Relaxed structures: CaSnO3/PbTi0.25Ge0.75O3 on SrHf0.25Ti0.75O3(001)

Each layer is strained to the substrate's lattice, and an alloy is one ordered cell. In a superlattice, the layers' middles were held while the interfaces relaxed.

Bulk CaSnO3, strained in its (001) plane, started from a⁻a⁻c⁺ tilts (CaSnO3), relaxed in r2SCAN:
{"group": "Pnma", "cell": {"a": 5.588, "b": 7.906, "c": 5.588}, "sites": [["Ca", "4c", 0.0483, 0.75, 0.4888], ["O", "4c", 0.037, 0.25, 0.1022], ["O", "8d", 0.2009, 0.0537, 0.6993], ["Sn", "4a", 0, 0, 0]]}

Bulk CaSnO3, strained in its (001) plane, started from a⁻a⁻c⁻ tilts (CaSnO3), relaxed in r2SCAN:
{"group": "C2/c", "cell": {"a": 9.681, "b": 5.588, "c": 5.588, "beta": 124.52}, "sites": [["Ca", "4e", 0, 0.2491, 0.75], ["O", "4e", 0, 0.3407, 0.25], ["O", "8f", 0.2041, 0.047, 0.1576], ["Sn", "4d", 0.25, 0.25, 0.5]]}

A superlattice of the two layers (11 Ca, 10 Ge, 72 O, 13 Pb, 11 Sn and 3 Ti atoms), relaxed in r2SCAN:
120
Lattice="5.588 0 0 0 5.588 0 -0.0002 -0.0004 46.3707" pbc="T T T"
Ge 2.773 2.765 0.131
Sn 5.549 5.56 0.089
O 3.977 1.332 0.419
O 4.237 4.012 0.419
Ca 5.553 2.575 1.938
Ca 2.787 5.345 1.948
O 0.477 0.178 2.024
O 2.307 2.935 1.956
O 3.855 1.068 3.573
O 4.496 3.874 3.559
Sn 2.803 2.781 3.957
Sn 5.554 5.582 3.987
O 1.676 4.455 4.343
O 1.099 1.667 4.365
Ca 2.72 0.265 5.916
O 3.36 2.582 5.935
Ca 0.06 3.055 5.928
O 5.007 5.37 5.946
O 1.113 1.671 7.482
O 1.681 4.465 7.482
Sn 0 0 7.906
Sn 2.794 2.794 7.906
O 3.907 1.123 8.331
O 4.475 3.917 8.331
O 0.571 0.207 9.883
Ca 5.525 2.524 9.883
O 2.223 3.001 9.883
Ca 2.857 5.318 9.883
O 3.907 1.123 11.435
O 4.475 3.917 11.435
Sn 0 0 11.86
Sn 2.794 2.794 11.86
O 1.113 1.671 12.284
O 1.681 4.465 12.284
Ca 2.731 0.27 13.836
O 3.365 2.587 13.836
Ca 0.063 3.064 13.836
O 5.017 5.381 13.836
O 1.112 1.667 15.364
O 1.674 4.466 15.393
Sn 5.577 0.008 15.801
Sn 2.788 2.789 15.803
O 3.895 1.119 16.232
O 4.463 3.923 16.248
O 0.547 0.228 17.765
Ca 5.506 2.551 17.816
O 2.22 2.97 17.767
Ca 2.833 5.301 17.781
O 3.894 1.136 19.354
O 4.424 3.937 19.403
Sn 5.581 0.01 19.723
Sn 2.738 2.763 19.751
O 1.668 4.485 19.999
O 1.005 1.751 20.137
Pb 2.764 0.009 21.816
O 3.187 2.808 21.782
O 5.348 5.443 21.776
Ca 5.567 2.985 21.886
O 1.384 1.452 23.453
O 1.451 4.129 23.472
Ti 5.585 0.135 23.629
Ge 2.808 2.859 23.632
O 4.193 1.396 23.748
O 4.214 4.108 23.811
O 2.676 2.662 25.545
Pb 2.891 0.135 25.607
Pb 5.505 2.983 25.569
O 0.122 5.526 25.599
Ge 0.106 0.126 27.43
O 4.246 1.269 27.387
Ge 2.695 2.895 27.427
O 4.118 4.056 27.361
O 1.493 1.38 27.518
O 1.338 4.176 27.494
Pb 2.85 0.129 29.313
O 2.869 2.724 29.305
Pb 5.488 2.912 29.302
O 5.56 5.534 29.271
Ti 0 0 31.215
O 1.423 1.423 31.215
O 4.165 1.422 31.215
Ge 2.794 2.794 31.215
O 1.423 4.165 31.215
O 4.165 4.165 31.215
Pb 2.794 0 33.137
Pb 0 2.794 33.137
O 2.794 2.794 33.132
O 0 0 33.157
Ge 0 0 35.004
O 1.399 1.398 35.004
O 4.19 1.399 35.004
Ge 2.794 2.794 35.004
O 1.398 4.189 35.004
O 4.189 4.19 35.004
O 0 0 36.851
Pb 2.794 0 36.871
Pb 0 2.794 36.871
O 2.793 2.794 36.876
O 1.428 1.482 38.804
O 4.19 1.454 38.782
Ge 2.81 2.761 38.795
O 1.451 4.22 38.781
O 4.179 4.194 38.776
Ti 5.513 5.535 38.787
O 0.037 0.068 40.731
Pb 0.182 2.639 40.685
O 2.754 2.92 40.705
Pb 2.631 5.431 40.704
O 4.333 1.437 42.481
O 4.055 4.231 42.521
O 1.524 1.639 42.648
Ge 2.997 2.674 42.616
Ge 5.41 5.471 42.583
O 1.294 4.427 42.662
O 5.423 0.153 44.429
Pb 0.197 2.697 44.426
Pb 2.66 5.448 44.447
O 2.977 2.915 44.511
O 1.289 1.619 46.254
O 1.589 4.307 46.263
